Relaxed structures from a DFT study of these cases:
- RuO4 adsorbed on a full inhibitor layer of 2,2,6,6-tetramethyl-3,5-heptanedione (enol) (bound by Hthd + OH* → C11H19O2* + H2O; 1.4 per nm²) on amorphous SiO2 with 4.1 OH per nm²
- the reaction [C11H19O2]* + RuO4 → [C11H19O2]O2RuO2* at a full inhibitor layer of 2,2,6,6-tetramethyl-3,5-heptanedione (enol) (bound by Hthd + OH* → C11H19O2* + H2O; 1.4 per nm²) on amorphous SiO2 with 4.1 OH per nm²
- the reaction O-H* + RuO4 → O-RuO3(OH)* at a full inhibitor layer of 2,2,6,6-tetramethyl-3,5-heptanedione (enol) (bound by Hthd + OH* → C11H19O2* + H2O; 1.4 per nm²) on amorphous SiO2 with 4.1 OH per nm²
- RuO4 adsorbed on a full inhibitor layer of 2,2,6,6-tetramethyl-3,5-heptanedione (enol) (bound by Hthd + OH* → C11H19O2* + H2O; 1.4 per nm²), less one molecule per cell, on amorphous SiO2 with 4.1 OH per nm²
- the reaction [C11H19O2]* + RuO4 → [C11H19O2]O2RuO2* at a full inhibitor layer of 2,2,6,6-tetramethyl-3,5-heptanedione (enol) (bound by Hthd + OH* → C11H19O2* + H2O; 1.4 per nm²), less one molecule per cell, on amorphous SiO2 with 4.1 OH per nm²
- the reaction O-H* + RuO4 → O-RuO3(OH)* at a full inhibitor layer of 2,2,6,6-tetramethyl-3,5-heptanedione (enol) (bound by Hthd + OH* → C11H19O2* + H2O; 1.4 per nm²), less one molecule per cell, on amorphous SiO2 with 4.1 OH per nm²

They can include metastable forms and reference structures, such as a clean host or a free molecule. Learned potentials proposed many of the starting structures, and made any amorphous part.

A slab (C11H30O65RuSi29), relaxed in r2SCAN+rVV10 with the first 34 atoms held:
136
Lattice="12.0481 0 0 -0.1842 12.0409 0 0 0 27.5" pbc="T T F"
H 6.495 8.504 6
H 1.397 2.37 6.221
H 5.891 4.253 6.189
H 11.44 11.547 6.235
O 0.269 11.591 6.618
O 0.771 2.226 6.933
O 8.161 3.645 7.092
H 10.633 4.226 7.212
Si 6.606 3.958 7.436
Si 6.571 8.685 7.449
Si 0.771 0.764 7.654
O 7.192 10.182 7.743
H 2.94 4.14 7.884
Si 9.444 3.98 8.027
O 5.941 2.668 8.148
O 7.549 7.546 8.092
O 5.076 8.57 8.086
O 2.237 0.405 8.21
O 6.488 5.182 8.481
O 9.145 0.083 8.704
O 11.695 0.874 8.784
O 9.067 5.368 8.81
O 3.884 10.753 8.875
O 9.703 2.679 8.951
Si 7.654 6.183 8.968
Si 7.948 10.878 9
Si 3.326 0.06 9.347
Si 10.2 1.178 9.301
Si 4.285 9.267 9.312
O 8.806 9.659 9.647
O 2.968 8.441 9.835
O 6.863 11.426 10.101
O 5.329 9.28 10.562
O 2.308 11.819 10.685
Si 2.994 4.291 9.336
O 3.005 5.888 9.466
O 4.475 1.159 9.661
Si 5.357 2.516 9.662
O 4.365 3.736 9.991
O 1.78 3.602 10.168
O 7.324 6.425 10.537
Si 2.849 7.02 10.576
O 6.537 2.628 10.783
O 10.313 1.057 10.897
Si 9.21 9.482 11.214
O 1.41 6.791 11.291
O 10.696 10.001 11.499
O 11.727 3.194 11.613
O 4.138 7.031 11.577
Si 1.289 3.301 11.689
O 9.005 7.971 11.717
Si 7.107 11.489 11.703
O 9.05 3.154 11.782
Si 4.967 8.4 11.91
Si 10.435 2.282 11.964
Si 7.601 2.455 11.992
Si 7.665 7.087 11.966
Si 2.021 0.29 12.14
O 7.901 0.871 12.108
O 8.198 10.381 12.102
O 1.998 1.923 12.222
O 0.342 11.81 12.364
O 6.413 8 12.496
O 1.676 4.573 12.656
O 5.859 11.273 12.715
Si 1.175 6.127 12.76
Si 11.435 10.601 12.806
O 3.979 9.253 12.862
O 7.952 6.051 13.165
O 0.27 9.352 13.348
O 2.773 11.629 13.275
O 10.63 1.686 13.415
O 11.716 6.174 13.364
O 7.07 2.847 13.479
O 1.974 7.184 13.722
O 10.389 11.225 13.885
Si 3.383 10.281 13.956
Si 1.183 8.471 14.36
Si 5.973 11.269 14.356
H 8.049 10.403 14.561
Si 10.304 0.638 14.661
Si 8.276 6.432 14.727
O 9.715 7.197 14.749
Si 7.349 1.948 14.811
H 2.016 2.129 14.82
O 6.29 0.734 14.897
Si 11.214 6.616 14.873
O 2.301 9.51 14.896
O 7.148 10.272 14.881
O 4.587 10.703 14.941
O 8.809 1.294 14.96
H 7.007 8.268 15.114
O 7.137 7.352 15.399
O 0.158 7.801 15.426
O 11.719 1.228 15.454
H 1.036 3.443 15.485
O 8.513 5.103 15.616
C 1.825 2.725 15.712
H 7.825 4.421 15.755
H 2.736 3.278 15.949
O 11.292 5.371 15.904
O 7.012 2.985 16.026
H 10.446 4.901 15.973
O 9.746 11.634 16.151
H 2.639 0.118 16.292
C 0.16 1.098 16.646
H 9.116 9.217 16.604
C 1.451 1.849 16.906
H 7.039 2.674 16.938
C 2.555 0.798 17.141
O 10.109 2.926 17.245
H 3.511 1.313 17.253
H 10.7 8.855 17.302
C 10.31 11.544 17.286
C 9.683 9.18 17.532
H 7.685 11.069 17.542
C 11.623 0.279 17.603
H 2.373 0.205 18.039
H 0.593 3.544 17.964
C 1.299 2.733 18.154
H 9.222 8.435 18.184
C 9.681 10.546 18.238
H 2.267 3.182 18.384
C 8.23 10.993 18.484
H 0.039 0.18 18.569
O 7.801 2.823 18.752
Ru 9.475 3.089 18.796
H 0.971 2.17 19.029
H 8.193 11.957 18.999
H 7.73 10.256 19.114
O 9.821 4.615 19.412
H 11.462 10.118 19.418
C 10.429 10.44 19.565
O 10.202 1.898 19.743
H 10.425 11.385 20.112
H 9.939 9.689 20.187

A slab (C11H30O65RuSi29), relaxed in r2SCAN+rVV10 with the first 34 atoms held:
136
Lattice="12.0481 0 0 -0.1842 12.0409 0 0 0 27.5" pbc="T T F"
H 6.495 8.504 6
H 1.397 2.37 6.221
H 5.891 4.253 6.189
H 11.44 11.547 6.235
O 0.269 11.591 6.618
O 0.771 2.226 6.933
O 8.161 3.645 7.092
H 10.633 4.226 7.212
Si 6.606 3.958 7.436
Si 6.571 8.685 7.449
Si 0.771 0.764 7.654
O 7.192 10.182 7.743
H 2.94 4.14 7.884
Si 9.444 3.98 8.027
O 5.941 2.668 8.148
O 7.549 7.546 8.092
O 5.076 8.57 8.086
O 2.237 0.405 8.21
O 6.488 5.182 8.481
O 9.145 0.083 8.704
O 11.695 0.874 8.784
O 9.067 5.368 8.81
O 3.884 10.753 8.875
O 9.703 2.679 8.951
Si 7.654 6.183 8.968
Si 7.948 10.878 9
Si 3.326 0.06 9.347
Si 10.2 1.178 9.301
Si 4.285 9.267 9.312
O 8.806 9.659 9.647
O 2.968 8.441 9.835
O 6.863 11.426 10.101
O 5.329 9.28 10.562
O 2.308 11.819 10.685
Si 2.997 4.292 9.336
O 3.033 5.89 9.458
O 4.474 1.156 9.659
Si 5.358 2.512 9.657
O 4.357 3.724 9.996
O 1.77 3.632 10.177
O 7.314 6.468 10.517
Si 2.867 7.02 10.565
O 6.546 2.631 10.758
O 10.324 1.061 10.898
Si 9.185 9.493 11.223
O 1.417 6.784 11.26
O 10.666 10.04 11.491
O 4.135 7.037 11.588
O 11.734 3.186 11.651
Si 1.293 3.304 11.696
O 9.014 7.978 11.742
Si 7.085 11.499 11.716
O 9.054 3.152 11.752
Si 4.991 8.395 11.922
Si 10.427 2.278 11.978
Si 7.603 2.464 11.972
Si 7.685 7.073 11.962
Si 2.012 0.302 12.126
O 7.902 0.882 12.098
O 8.157 10.372 12.098
O 2.025 1.937 12.221
O 0.315 11.87 12.325
O 6.418 7.942 12.525
O 1.673 4.582 12.673
Si 1.161 6.134 12.719
O 5.829 11.335 12.734
Si 11.428 10.647 12.775
O 4.015 9.242 12.897
O 8.012 5.909 13.012
O 11.689 6.189 13.291
O 0.303 9.402 13.27
O 2.731 11.598 13.25
O 10.606 1.685 13.439
O 7.046 2.894 13.437
O 1.932 7.193 13.712
O 10.429 11.235 13.908
Si 3.381 10.283 13.958
O 4.496 5.069 14.082
Si 1.146 8.51 14.315
Si 5.922 11.416 14.386
Si 8.536 5.635 14.514
Si 10.204 0.623 14.649
O 9.243 4.168 14.584
Si 7.317 2.039 14.803
Si 11.258 6.54 14.839
O 6.143 0.914 14.876
O 8.704 1.232 14.921
O 9.669 6.763 14.892
O 2.288 9.499 14.891
O 7.136 10.524 14.932
O 4.535 10.799 14.946
H 2.412 1.157 14.964
H 1.392 2.603 15.061
H 10.048 4.094 15.113
O 0.047 7.862 15.337
H 7.918 10.892 15.366
C 2.07 1.958 15.62
Ru 4.064 5.595 15.612
O 7.298 5.718 15.557
O 11.433 1.25 15.66
O 11.581 5.278 15.823
O 4.41 7.224 15.798
H 2.948 2.539 15.912
O 2.407 5.341 15.851
H 7.157 4.842 15.962
H 0.467 5.089 15.98
O 7.087 3.011 16.104
O 9.538 11.478 16.134
H 9.081 8.621 16.371
C 0.166 0.616 16.5
H 6.259 2.851 16.567
O 4.866 4.679 16.784
C 1.407 1.395 16.882
C 10.361 10.967 16.956
H 7.843 9.655 17.08
C 11.685 11.448 17.056
H 2.545 11.71 17.059
H 0.17 3.153 17.265
C 8.74 9.081 17.298
C 2.418 0.538 17.642
H 11.479 8.536 17.679
H 0.326 10.965 17.724
H 3.308 1.137 17.843
C 0.932 2.56 17.772
C 9.831 9.94 17.942
H 1.784 3.206 18
H 8.463 8.281 17.986
C 10.943 9.038 18.486
H 2.029 0.198 18.604
H 0.516 2.194 18.713
H 8.427 11.411 18.736
H 10.492 8.274 19.121
H 11.661 9.585 19.099
C 9.221 10.757 19.1
H 9.976 11.366 19.6
H 8.792 10.068 19.832

A slab (C11H30O65RuSi29), relaxed in r2SCAN+rVV10 with the first 34 atoms held:
136
Lattice="12.0481 0 0 -0.1842 12.0409 0 0 0 27.5" pbc="T T F"
H 6.495 8.504 6
H 1.397 2.37 6.221
H 5.891 4.253 6.189
H 11.44 11.547 6.235
O 0.269 11.591 6.618
O 0.771 2.226 6.933
O 8.161 3.645 7.092
H 10.633 4.226 7.212
Si 6.606 3.958 7.436
Si 6.571 8.685 7.449
Si 0.771 0.764 7.654
O 7.192 10.182 7.743
H 2.94 4.14 7.884
Si 9.444 3.98 8.027
O 5.941 2.668 8.148
O 7.549 7.546 8.092
O 5.076 8.57 8.086
O 2.237 0.405 8.21
O 6.488 5.182 8.481
O 9.145 0.083 8.704
O 11.695 0.874 8.784
O 9.067 5.368 8.81
O 3.884 10.753 8.875
O 9.703 2.679 8.951
Si 7.654 6.183 8.968
Si 7.948 10.878 9
Si 3.326 0.06 9.347
Si 10.2 1.178 9.301
Si 4.285 9.267 9.312
O 8.806 9.659 9.647
O 2.968 8.441 9.835
O 6.863 11.426 10.101
O 5.329 9.28 10.562
O 2.308 11.819 10.685
Si 2.998 4.291 9.334
O 3.036 5.888 9.456
O 4.475 1.156 9.66
Si 5.357 2.512 9.657
O 4.357 3.724 9.995
O 1.773 3.626 10.173
O 7.313 6.468 10.516
Si 2.867 7.019 10.563
O 6.547 2.638 10.754
O 10.323 1.061 10.898
Si 9.187 9.491 11.222
O 1.415 6.782 11.251
O 10.67 10.033 11.49
O 11.732 3.192 11.64
O 4.133 7.037 11.589
Si 1.293 3.302 11.691
O 9.012 7.977 11.743
Si 7.088 11.496 11.717
O 9.056 3.149 11.763
Si 4.989 8.395 11.922
Si 10.433 2.278 11.976
Si 7.599 2.466 11.97
Si 7.682 7.074 11.962
Si 2.011 0.299 12.127
O 7.895 0.884 12.092
O 8.166 10.376 12.099
O 2.018 1.934 12.224
O 0.317 11.857 12.325
O 6.416 7.944 12.525
O 1.677 4.58 12.665
Si 1.16 6.131 12.71
Si 11.43 10.637 12.777
O 5.846 11.319 12.75
O 4.013 9.244 12.894
O 8.004 5.908 13.012
O 11.688 6.184 13.278
O 0.299 9.389 13.273
O 2.733 11.598 13.252
O 10.639 1.681 13.433
O 7.026 2.897 13.428
O 1.934 7.186 13.702
O 10.432 11.226 13.91
Si 3.378 10.281 13.958
O 4.566 4.911 14.092
Si 1.148 8.498 14.314
Si 5.925 11.402 14.402
Si 8.532 5.628 14.511
Si 10.21 0.623 14.637
O 9.231 4.158 14.576
Si 7.313 2.04 14.788
Si 11.26 6.527 14.828
O 6.152 0.904 14.884
O 8.71 1.251 14.869
O 9.671 6.748 14.887
O 2.285 9.493 14.888
O 7.12 10.509 14.995
O 4.531 10.793 14.951
H 2.401 1.03 15.105
H 1.443 2.519 15.105
H 10.042 4.082 15.095
O 0.056 7.84 15.336
H 7.925 10.904 15.362
O 11.453 1.228 15.648
Ru 4.084 5.529 15.573
O 7.297 5.714 15.558
C 2.075 1.874 15.715
O 4.405 7.172 15.66
O 2.423 5.264 15.777
O 11.586 5.255 15.801
H 0.474 5.06 15.938
H 2.967 2.432 16.007
H 7.147 4.839 15.961
O 7.088 3.009 16.094
O 9.486 11.53 16.107
H 8.665 8.989 16.349
C 0.092 0.648 16.598
H 6.329 2.763 16.63
O 4.864 4.708 16.827
H 10.207 8.365 16.945
C 1.352 1.397 16.98
C 10.196 11.101 17.068
H 0.167 3.212 17.247
C 9.265 8.823 17.242
C 11.509 11.569 17.262
H 2.412 11.673 17.279
H 7.522 10.904 17.618
C 2.306 0.54 17.812
C 0.896 2.62 17.8
H 8.728 8.121 17.884
H 3.212 1.114 18.011
H 1.763 3.248 18.019
C 9.524 10.125 18.016
H 0.065 11.152 18.047
C 8.189 10.743 18.464
H 0.444 2.313 18.746
H 1.877 0.263 18.777
H 11.318 9.33 18.971
H 8.346 11.696 18.975
C 10.38 9.817 19.244
H 7.699 10.058 19.158
H 10.605 10.717 19.821
H 9.833 9.131 19.892

A slab (C11H30O61Si29), relaxed in r2SCAN+rVV10 with the first 34 atoms held:
131
Lattice="12.0481 0 0 -0.1842 12.0409 0 0 0 27.5" pbc="T T F"
H 6.495 8.504 6
H 1.397 2.37 6.221
H 5.891 4.253 6.189
H 11.44 11.547 6.235
O 0.269 11.591 6.618
O 0.771 2.226 6.933
O 8.161 3.645 7.092
H 10.633 4.226 7.212
Si 6.606 3.958 7.436
Si 6.571 8.685 7.449
Si 0.771 0.764 7.654
O 7.192 10.182 7.743
H 2.94 4.14 7.884
Si 9.444 3.98 8.027
O 5.941 2.668 8.148
O 7.549 7.546 8.092
O 5.076 8.57 8.086
O 2.237 0.405 8.21
O 6.488 5.182 8.481
O 9.145 0.083 8.704
O 11.695 0.874 8.784
O 9.067 5.368 8.81
O 3.884 10.753 8.875
O 9.703 2.679 8.951
Si 7.654 6.183 8.968
Si 7.948 10.878 9
Si 3.326 0.06 9.347
Si 10.2 1.178 9.301
Si 4.285 9.267 9.312
O 8.806 9.659 9.647
O 2.968 8.441 9.835
O 6.863 11.426 10.101
O 5.329 9.28 10.562
O 2.308 11.819 10.685
Si 2.989 4.292 9.334
O 3.021 5.889 9.46
O 4.473 1.157 9.66
Si 5.352 2.515 9.656
O 4.35 3.725 9.994
O 1.762 3.626 10.171
O 7.322 6.463 10.521
Si 2.868 7.021 10.568
O 6.535 2.638 10.761
O 10.319 1.06 10.898
Si 9.189 9.492 11.222
O 1.422 6.794 11.273
O 10.672 10.033 11.493
O 4.14 7.034 11.583
O 9.046 3.154 11.749
O 11.726 3.187 11.651
Si 1.286 3.302 11.691
O 9.016 7.98 11.745
Si 7.088 11.497 11.715
Si 4.991 8.394 11.921
Si 10.419 2.28 11.973
Si 7.594 2.467 11.97
Si 7.687 7.074 11.968
Si 2.011 0.301 12.126
O 7.891 0.885 12.098
O 8.169 10.381 12.098
O 2.016 1.935 12.219
O 0.317 11.861 12.33
O 6.421 7.949 12.52
O 1.671 4.576 12.667
Si 1.169 6.131 12.726
O 5.837 11.32 12.736
Si 11.432 10.637 12.779
O 4.005 9.245 12.884
O 8.018 5.921 13.031
O 11.692 6.177 13.294
O 0.304 9.391 13.278
O 2.731 11.608 13.261
O 10.593 1.682 13.432
O 7.034 2.894 13.435
O 1.928 7.171 13.74
O 10.432 11.232 13.91
Si 3.378 10.283 13.953
Si 1.152 8.499 14.322
Si 5.928 11.396 14.387
Si 8.536 5.642 14.536
Si 10.195 0.621 14.642
O 9.232 4.166 14.569
Si 7.303 2.033 14.793
Si 11.271 6.532 14.84
O 6.147 0.894 14.881
O 8.692 1.223 14.919
H 2.413 1.402 14.935
O 9.686 6.752 14.918
O 2.291 9.495 14.89
O 7.137 10.503 14.944
O 4.539 10.782 14.943
H 1.23 2.706 15.068
H 10.002 4.066 15.141
O 0.05 7.857 15.347
H 7.927 10.874 15.358
C 1.984 2.139 15.615
O 7.338 5.765 15.608
O 11.411 1.276 15.652
O 11.61 5.264 15.823
H 2.787 2.815 15.917
H 7.034 4.895 15.911
H 0.476 4.976 15.889
O 7.039 3.021 16.077
O 9.556 11.488 16.138
H 9.132 8.623 16.385
C 0.171 0.651 16.47
H 6.48 2.62 16.746
C 1.389 1.464 16.858
C 10.4 10.981 16.942
H 2.593 11.823 16.905
C 11.722 11.47 17.018
H 7.896 9.656 17.101
C 8.798 9.086 17.313
H 0.091 3.146 17.379
C 2.46 0.614 17.538
H 3.337 1.236 17.729
H 11.546 8.561 17.663
H 0.381 10.993 17.672
C 0.88 2.544 17.833
C 9.892 9.955 17.94
H 8.533 8.288 18.008
H 1.709 3.201 18.106
H 2.123 0.218 18.497
C 11.018 9.064 18.474
H 0.486 2.094 18.747
H 8.488 11.419 18.748
H 10.581 8.3 19.119
H 11.739 9.621 19.074
C 9.292 10.772 19.103
H 10.051 11.388 19.59
H 8.878 10.084 19.844

A slab (C11H30O61Si29), relaxed in r2SCAN+rVV10 with the first 34 atoms held:
131
Lattice="12.0481 0 0 -0.1842 12.0409 0 0 0 27.5" pbc="T T F"
H 6.495 8.504 6
H 1.397 2.37 6.221
H 5.891 4.253 6.189
H 11.44 11.547 6.235
O 0.269 11.591 6.618
O 0.771 2.226 6.933
O 8.161 3.645 7.092
H 10.633 4.226 7.212
Si 6.606 3.958 7.436
Si 6.571 8.685 7.449
Si 0.771 0.764 7.654
O 7.192 10.182 7.743
H 2.94 4.14 7.884
Si 9.444 3.98 8.027
O 5.941 2.668 8.148
O 7.549 7.546 8.092
O 5.076 8.57 8.086
O 2.237 0.405 8.21
O 6.488 5.182 8.481
O 9.145 0.083 8.704
O 11.695 0.874 8.784
O 9.067 5.368 8.81
O 3.884 10.753 8.875
O 9.703 2.679 8.951
Si 7.654 6.183 8.968
Si 7.948 10.878 9
Si 3.326 0.06 9.347
Si 10.2 1.178 9.301
Si 4.285 9.267 9.312
O 8.806 9.659 9.647
O 2.968 8.441 9.835
O 6.863 11.426 10.101
O 5.329 9.28 10.562
O 2.308 11.819 10.685
Si 2.998 4.289 9.333
O 3.027 5.888 9.45
O 4.475 1.157 9.66
Si 5.362 2.513 9.665
O 4.359 3.727 9.993
O 1.771 3.621 10.169
O 7.323 6.424 10.537
Si 2.865 7.015 10.561
O 6.535 2.635 10.786
O 10.316 1.056 10.899
Si 9.207 9.488 11.216
O 1.419 6.776 11.26
O 10.693 10.008 11.507
O 11.721 3.186 11.628
O 4.143 7.027 11.573
Si 1.283 3.294 11.683
O 9.01 7.97 11.712
Si 7.101 11.484 11.714
O 9.045 3.152 11.788
Si 4.965 8.402 11.909
Si 10.422 2.274 11.975
Si 7.591 2.454 12.009
Si 7.663 7.099 11.958
Si 2.018 0.289 12.135
O 7.894 0.872 12.095
O 8.195 10.379 12.096
O 2.001 1.923 12.214
O 0.338 11.816 12.352
O 6.412 8.008 12.489
O 1.66 4.566 12.664
Si 1.174 6.125 12.723
O 5.86 11.265 12.738
Si 11.435 10.61 12.81
O 3.962 9.242 12.857
O 7.944 6.071 13.173
O 11.694 6.171 13.294
O 0.264 9.348 13.344
O 2.756 11.614 13.27
O 10.616 1.7 13.44
O 7.063 2.856 13.486
O 1.952 7.169 13.709
O 10.431 11.239 13.915
Si 3.375 10.272 13.954
Si 1.173 8.465 14.35
Si 5.948 11.326 14.386
Si 10.231 0.632 14.664
Si 8.223 6.505 14.722
Si 11.188 6.611 14.787
O 9.702 7.206 14.762
O 6.187 0.801 14.895
O 8.719 1.199 14.91
H 2.504 1.446 14.915
Si 7.296 1.982 14.86
O 2.295 9.488 14.897
O 7.147 10.38 14.938
O 4.566 10.704 14.937
H 1.301 2.734 14.995
H 7.072 8.421 15.084
O 7.115 7.485 15.339
H 7.951 10.767 15.314
O 0.134 7.764 15.397
H 11.683 4.53 15.495
O 11.476 1.311 15.627
C 2.057 2.196 15.568
O 8.3 5.18 15.668
O 11.141 5.283 15.747
H 2.844 2.895 15.855
H 9.21 4.947 15.91
H 7.36 3.813 16.077
O 7.043 2.894 16.153
O 9.635 11.521 16.174
C 0.246 0.722 16.465
H 9.136 8.724 16.615
C 1.464 1.548 16.824
H 2.66 11.901 16.906
C 10.482 11.068 17.007
C 11.802 11.562 17.058
H 0.184 3.254 17.327
H 7.959 9.855 17.293
C 2.544 0.715 17.515
C 8.837 9.252 17.519
H 3.427 1.337 17.667
H 11.57 8.631 17.749
H 0.462 11.117 17.733
C 0.964 2.645 17.785
H 1.8 3.296 18.05
C 9.985 10.098 18.064
H 8.544 8.511 18.264
H 2.221 0.354 18.493
C 11.103 9.179 18.569
H 0.56 2.21 18.701
H 8.682 11.647 18.882
H 11.876 9.723 19.113
C 9.473 10.977 19.224
H 10.673 8.454 19.261
H 10.277 11.575 19.656
H 9.065 10.331 20.004

A slab (C11H30O65RuSi29), relaxed in r2SCAN+rVV10 with the first 34 atoms held:
136
Lattice="12.0481 0 0 -0.1842 12.0409 0 0 0 27.5" pbc="T T F"
H 6.495 8.504 6
H 1.397 2.37 6.221
H 5.891 4.253 6.189
H 11.44 11.547 6.235
O 0.269 11.591 6.618
O 0.771 2.226 6.933
O 8.161 3.645 7.092
H 10.633 4.226 7.212
Si 6.606 3.958 7.436
Si 6.571 8.685 7.449
Si 0.771 0.764 7.654
O 7.192 10.182 7.743
H 2.94 4.14 7.884
Si 9.444 3.98 8.027
O 5.941 2.668 8.148
O 7.549 7.546 8.092
O 5.076 8.57 8.086
O 2.237 0.405 8.21
O 6.488 5.182 8.481
O 9.145 0.083 8.704
O 11.695 0.874 8.784
O 9.067 5.368 8.81
O 3.884 10.753 8.875
O 9.703 2.679 8.951
Si 7.654 6.183 8.968
Si 7.948 10.878 9
Si 3.326 0.06 9.347
Si 10.2 1.178 9.301
Si 4.285 9.267 9.312
O 8.806 9.659 9.647
O 2.968 8.441 9.835
O 6.863 11.426 10.101
O 5.329 9.28 10.562
O 2.308 11.819 10.685
Si 2.983 4.292 9.336
O 2.989 5.888 9.472
O 4.475 1.161 9.663
Si 5.353 2.522 9.662
O 4.354 3.738 9.988
O 1.768 3.601 10.169
O 7.322 6.428 10.536
Si 2.848 7.023 10.581
O 6.525 2.661 10.791
O 10.307 1.051 10.896
Si 9.219 9.487 11.211
O 1.415 6.796 11.31
O 10.717 9.983 11.481
O 11.725 3.181 11.631
O 4.141 7.031 11.576
Si 1.286 3.297 11.692
O 9.005 7.975 11.713
Si 7.11 11.482 11.71
O 9.052 3.154 11.78
Si 4.965 8.404 11.911
Si 10.429 2.27 11.965
Si 7.596 2.468 11.992
Si 7.664 7.098 11.96
Si 2.025 0.292 12.137
O 7.87 0.884 12.093
O 8.229 10.404 12.093
O 2.003 1.924 12.225
O 0.346 11.809 12.341
O 6.413 8.008 12.496
O 1.674 4.567 12.66
O 5.88 11.244 12.743
Si 1.179 6.12 12.772
Si 11.475 10.57 12.78
O 3.968 9.252 12.858
O 7.951 6.058 13.159
O 0.33 9.324 13.29
O 2.766 11.63 13.277
O 10.606 1.658 13.414
O 11.718 6.173 13.374
O 7.102 2.861 13.499
O 1.987 7.154 13.751
O 10.468 11.174 13.901
Si 3.377 10.282 13.955
Si 1.201 8.462 14.353
Si 5.959 11.3 14.388
Si 10.287 0.572 14.623
Si 8.273 6.458 14.714
O 9.712 7.223 14.748
Si 7.36 1.911 14.801
O 6.195 0.797 14.871
O 8.742 1.081 14.866
H 1.952 2.093 14.875
Si 11.208 6.632 14.873
O 2.303 9.506 14.902
O 4.571 10.706 14.942
O 7.143 10.359 14.966
H 7.06 8.319 15.126
H 7.975 10.727 15.297
O 7.136 7.387 15.378
O 0.147 7.828 15.413
O 11.569 1.249 15.525
H 0.901 3.377 15.489
H 7.904 4.364 15.647
O 8.506 5.133 15.613
C 1.709 2.696 15.751
O 11.274 5.4 15.921
H 2.589 3.29 16.004
H 10.411 4.968 16.025
O 7.253 2.882 16.106
O 9.696 11.477 16.162
H 2.738 0.213 16.453
C 0.114 0.982 16.65
H 8.97 8.968 16.713
C 1.342 1.819 16.947
C 10.358 11.297 17.229
C 2.52 0.889 17.281
O 9.575 2.538 17.286
C 11.694 0.016 17.515
H 3.41 1.497 17.459
H 6.496 3.989 17.463
H 7.841 10.088 17.489
O 7.506 0.74 17.554
H 11.405 8.803 17.566
C 8.711 9.453 17.655
Ru 8.034 2.293 17.916
H 0.197 3.394 17.927
H 2.339 0.289 18.174
C 1.019 2.715 18.158
C 9.89 10.239 18.214
O 6.868 3.727 18.323
H 1.898 3.316 18.397
H 8.427 8.672 18.363
H -0.001 11.875 18.431
C 11.057 9.271 18.488
H 0.755 2.127 19.038
H -0.145 9.765 18.966
H 10.706 8.485 19.159
H 8.623 11.595 19.37
C 9.48 10.933 19.525
O 8.285 2.264 19.587
H 10.294 11.516 19.957
H 9.183 10.173 20.25

A slab (C11H30O65RuSi29), relaxed in r2SCAN+rVV10 with the first 34 atoms held:
136
Lattice="12.0481 0 0 -0.1842 12.0409 0 0 0 27.5" pbc="T T F"
H 6.495 8.504 6
H 1.397 2.37 6.221
H 5.891 4.253 6.189
H 11.44 11.547 6.235
O 0.269 11.591 6.618
O 0.771 2.226 6.933
O 8.161 3.645 7.092
H 10.633 4.226 7.212
Si 6.606 3.958 7.436
Si 6.571 8.685 7.449
Si 0.771 0.764 7.654
O 7.192 10.182 7.743
H 2.94 4.14 7.884
Si 9.444 3.98 8.027
O 5.941 2.668 8.148
O 7.549 7.546 8.092
O 5.076 8.57 8.086
O 2.237 0.405 8.21
O 6.488 5.182 8.481
O 9.145 0.083 8.704
O 11.695 0.874 8.784
O 9.067 5.368 8.81
O 3.884 10.753 8.875
O 9.703 2.679 8.951
Si 7.654 6.183 8.968
Si 7.948 10.878 9
Si 3.326 0.06 9.347
Si 10.2 1.178 9.301
Si 4.285 9.267 9.312
O 8.806 9.659 9.647
O 2.968 8.441 9.835
O 6.863 11.426 10.101
O 5.329 9.28 10.562
O 2.308 11.819 10.685
Si 2.985 4.292 9.336
O 2.996 5.888 9.467
O 4.476 1.16 9.663
Si 5.354 2.521 9.661
O 4.354 3.735 9.989
O 1.768 3.605 10.168
O 7.32 6.429 10.534
Si 2.851 7.021 10.578
O 6.531 2.657 10.783
O 10.304 1.049 10.898
Si 9.217 9.49 11.214
O 1.416 6.792 11.3
O 10.709 9.998 11.495
O 11.728 3.171 11.633
O 4.144 7.029 11.573
Si 1.289 3.295 11.691
O 9.007 7.976 11.711
Si 7.105 11.48 11.711
O 9.055 3.147 11.786
Si 4.967 8.402 11.911
Si 10.431 2.263 11.975
Si 7.595 2.467 11.989
Si 7.665 7.099 11.957
Si 2.024 0.293 12.136
O 7.862 0.882 12.104
O 8.222 10.401 12.094
O 2.012 1.925 12.221
O 0.343 11.82 12.348
O 6.415 8.008 12.494
O 1.67 4.567 12.659
O 5.871 11.236 12.738
Si 1.173 6.122 12.763
Si 11.467 10.587 12.794
O 3.969 9.243 12.863
O 7.949 6.052 13.15
O 0.322 9.337 13.299
O 2.766 11.618 13.267
O 10.611 1.66 13.429
O 11.708 6.179 13.354
O 7.086 2.872 13.487
O 1.978 7.158 13.742
O 10.468 11.192 13.923
Si 3.375 10.274 13.956
Si 1.192 8.463 14.352
Si 5.953 11.3 14.383
Si 10.267 0.588 14.649
Si 8.264 6.451 14.706
O 9.702 7.216 14.742
Si 7.336 1.926 14.792
O 6.183 0.8 14.853
O 8.732 1.132 14.888
Si 11.199 6.625 14.856
O 2.301 9.499 14.904
O 4.566 10.707 14.943
H 2.471 1.342 15.025
H 1.336 2.705 15.01
O 7.147 10.372 14.957
H 7.048 8.311 15.11
H 7.953 10.745 15.343
O 7.122 7.379 15.363
O 0.138 7.819 15.405
O 11.493 1.273 15.61
C 2.05 2.154 15.619
O 8.493 5.127 15.606
H 7.87 4.377 15.656
H 2.865 2.83 15.886
O 11.267 5.386 15.893
H 10.404 4.955 16.005
O 7.169 2.904 16.089
O 9.635 11.478 16.175
C 0.197 0.772 16.556
H 8.916 8.838 16.672
C 1.398 1.623 16.901
H 0.167 3.413 17.136
C 10.43 11.1 17.092
C 11.712 11.67 17.236
H 2.585 11.991 17.197
H 6.249 3.967 17.364
H 7.862 10.032 17.444
O 7.382 0.761 17.538
O 9.391 2.643 17.451
H 11.396 8.569 17.568
C 8.702 9.357 17.606
C 2.433 0.849 17.718
C 0.86 2.812 17.724
H 3.304 1.489 17.876
Ru 7.815 2.333 17.941
H 1.699 3.449 18.01
H 0.322 11.295 17.999
C 9.934 10.095 18.119
O 6.558 3.717 18.253
H 8.394 8.611 18.339
C 11.032 9.077 18.461
H 0.362 2.469 18.633
H 2.055 0.566 18.703
H 11.881 9.534 18.971
H 10.613 8.328 19.134
H 8.755 11.595 19.184
C 9.568 10.894 19.385
O 7.903 2.313 19.627
H 10.422 11.449 19.775
H 9.227 10.199 20.156
